Relaxed structures from a DFT study of Ni on Ag's site in Ag (Fm-3m)

They can include metastable forms and reference structures, such as a clean host or a free molecule. Learned potentials proposed many of the starting structures, and made any amorphous part.

A periodic cell (Ag215Ni), relaxed in r2SCAN:
216
Lattice="0 12.314 12.314 12.314 0 12.314 12.314 12.314 0" pbc="T T T"
Ni 0 0 0
Ag 2.009 2.009 0
Ag 4.092 4.092 0
Ag 6.157 6.157 0
Ag 8.222 8.222 0
Ag 10.305 10.305 0
Ag 2.009 0 2.009
Ag 0 2.009 2.009
Ag 12.314 10.305 2.009
Ag 10.305 12.314 2.009
Ag 6.154 4.103 2.051
Ag 4.103 6.154 2.051
Ag 8.211 6.16 2.051
Ag 6.16 8.211 2.051
Ag 4.092 0 4.092
Ag 6.154 2.051 4.103
Ag 0 4.092 4.092
Ag 4.101 4.101 4.101
Ag 8.209 4.105 4.105
Ag 2.051 6.154 4.103
Ag 6.157 6.157 4.103
Ag 10.263 6.16 4.103
Ag 4.105 8.209 4.105
Ag 8.213 8.213 4.101
Ag 12.314 8.222 4.092
Ag 6.16 10.263 4.103
Ag 10.269 10.269 4.094
Ag 14.359 10.269 4.094
Ag 8.222 12.314 4.092
Ag 12.314 12.314 4.109
Ag 10.269 14.359 4.094
Ag 14.359 14.359 4.094
Ag 6.157 0 6.157
Ag 4.103 2.051 6.154
Ag 8.211 2.051 6.16
Ag 2.051 4.103 6.154
Ag 6.157 4.103 6.157
Ag 10.263 4.103 6.16
Ag 0 6.157 6.157
Ag 4.103 6.157 6.157
Ag 8.211 6.157 6.157
Ag 12.314 6.157 6.157
Ag 2.051 8.211 6.16
Ag 6.157 8.211 6.157
Ag 10.263 8.211 6.154
Ag 14.365 8.211 6.154
Ag 4.103 10.263 6.16
Ag 8.211 10.263 6.154
Ag 12.314 10.262 6.156
Ag 16.417 10.263 6.154
Ag 6.157 12.314 6.157
Ag 10.262 12.314 6.156
Ag 14.366 12.314 6.156
Ag 8.211 14.365 6.154
Ag 12.314 14.366 6.156
Ag 10.263 16.417 6.154
Ag 8.222 0 8.222
Ag 6.16 2.051 8.211
Ag 4.105 4.105 8.209
Ag 8.213 4.101 8.213
Ag 12.314 4.092 8.222
Ag 2.051 6.16 8.211
Ag 6.157 6.157 8.211
Ag 10.263 6.154 8.211
Ag 14.365 6.154 8.211
Ag 0 8.222 8.222
Ag 4.101 8.213 8.213
Ag 8.209 8.209 8.209
Ag 12.314 8.209 8.209
Ag 16.419 8.209 8.209
Ag 6.154 10.263 8.211
Ag 10.261 10.261 8.209
Ag 14.366 10.262 8.209
Ag 18.474 10.263 8.211
Ag 4.092 12.314 8.222
Ag 8.209 12.314 8.209
Ag 12.314 12.314 8.21
Ag 16.419 12.314 8.209
Ag 6.154 14.365 8.211
Ag 10.261 14.366 8.209
Ag 14.366 14.366 8.209
Ag 8.209 16.419 8.209
Ag 12.314 16.419 8.209
Ag 10.263 18.474 8.211
Ag 10.305 0 10.305
Ag 12.314 2.009 10.305
Ag 6.16 4.103 10.263
Ag 10.269 4.094 10.269
Ag 14.359 4.094 10.269
Ag 4.103 6.16 10.263
Ag 8.211 6.154 10.263
Ag 12.314 6.156 10.262
Ag 16.417 6.154 10.263
Ag 6.154 8.211 10.263
Ag 10.261 8.209 10.261
Ag 14.366 8.209 10.261
Ag 18.474 8.211 10.263
Ag 0 10.305 10.305
Ag 4.094 10.269 10.269
Ag 8.209 10.261 10.261
Ag 12.314 10.261 10.261
Ag 16.419 10.261 10.261
Ag 20.534 10.269 10.269
Ag 2.009 12.314 10.305
Ag 6.156 12.314 10.262
Ag 10.261 12.314 10.261
Ag 14.367 12.314 10.261
Ag 18.471 12.314 10.262
Ag 4.094 14.359 10.269
Ag 8.209 14.366 10.261
Ag 12.314 14.367 10.261
Ag 16.419 14.366 10.261
Ag 20.534 14.359 10.269
Ag 6.154 16.417 10.263
Ag 10.262 16.419 10.261
Ag 14.366 16.419 10.262
Ag 8.211 18.474 10.263
Ag 12.314 18.471 10.262
Ag 10.269 20.534 10.269
Ag 14.359 20.534 10.269
Ag 10.305 2.009 12.314
Ag 8.222 4.092 12.314
Ag 12.314 4.109 12.314
Ag 6.157 6.157 12.314
Ag 10.262 6.156 12.314
Ag 14.366 6.156 12.314
Ag 4.092 8.222 12.314
Ag 8.209 8.209 12.314
Ag 12.314 8.21 12.314
Ag 16.419 8.209 12.314
Ag 2.009 10.305 12.314
Ag 6.156 10.262 12.314
Ag 10.261 10.261 12.314
Ag 14.367 10.261 12.314
Ag 18.471 10.262 12.314
Ag 4.109 12.314 12.314
Ag 8.21 12.314 12.314
Ag 12.314 12.314 12.314
Ag 16.418 12.314 12.314
Ag 20.519 12.314 12.314
Ag 6.156 14.366 12.314
Ag 10.261 14.367 12.314
Ag 14.367 14.367 12.314
Ag 18.471 14.366 12.314
Ag 8.209 16.419 12.314
Ag 12.314 16.418 12.314
Ag 16.419 16.419 12.314
Ag 10.262 18.471 12.314
Ag 14.366 18.471 12.314
Ag 12.314 20.519 12.314
Ag 10.269 4.094 14.359
Ag 14.359 4.094 14.359
Ag 8.211 6.154 14.365
Ag 12.314 6.156 14.366
Ag 6.154 8.211 14.365
Ag 10.261 8.209 14.366
Ag 14.366 8.209 14.366
Ag 4.094 10.269 14.359
Ag 8.209 10.261 14.366
Ag 12.314 10.261 14.367
Ag 16.419 10.262 14.366
Ag 20.534 10.269 14.359
Ag 6.156 12.314 14.366
Ag 10.261 12.314 14.367
Ag 14.367 12.314 14.367
Ag 18.471 12.314 14.366
Ag 4.094 14.359 14.359
Ag 8.209 14.366 14.366
Ag 12.314 14.367 14.367
Ag 16.419 14.366 14.366
Ag 20.534 14.359 14.359
Ag 10.262 16.419 14.366
Ag 14.366 16.419 14.366
Ag 18.474 16.417 14.365
Ag 12.314 18.471 14.366
Ag 16.417 18.474 14.365
Ag 10.269 20.534 14.359
Ag 14.359 20.534 14.359
Ag 10.263 6.154 16.417
Ag 8.209 8.209 16.419
Ag 12.314 8.209 16.419
Ag 6.154 10.263 16.417
Ag 10.262 10.262 16.419
Ag 14.366 10.262 16.419
Ag 8.209 12.314 16.419
Ag 12.314 12.314 16.418
Ag 16.419 12.314 16.419
Ag 10.261 14.366 16.419
Ag 14.366 14.366 16.419
Ag 18.474 14.365 16.417
Ag 12.314 16.419 16.419
Ag 16.419 16.419 16.419
Ag 20.527 16.415 16.415
Ag 14.365 18.474 16.417
Ag 18.471 18.471 16.417
Ag 16.415 20.527 16.415
Ag 10.263 8.211 18.474
Ag 8.211 10.263 18.474
Ag 12.314 10.262 18.471
Ag 10.262 12.314 18.471
Ag 14.366 12.314 18.471
Ag 12.314 14.366 18.471
Ag 16.417 14.365 18.474
Ag 14.365 16.417 18.474
Ag 18.471 16.417 18.471
Ag 16.417 18.471 18.471
Ag 20.525 18.471 18.471
Ag 18.471 20.525 18.471
Ag 10.269 10.269 20.534
Ag 14.359 10.269 20.534
Ag 12.314 12.314 20.519
Ag 10.269 14.359 20.534
Ag 14.359 14.359 20.534
Ag 16.415 16.415 20.527
Ag 18.471 18.471 20.525
Ag 20.527 20.527 20.527
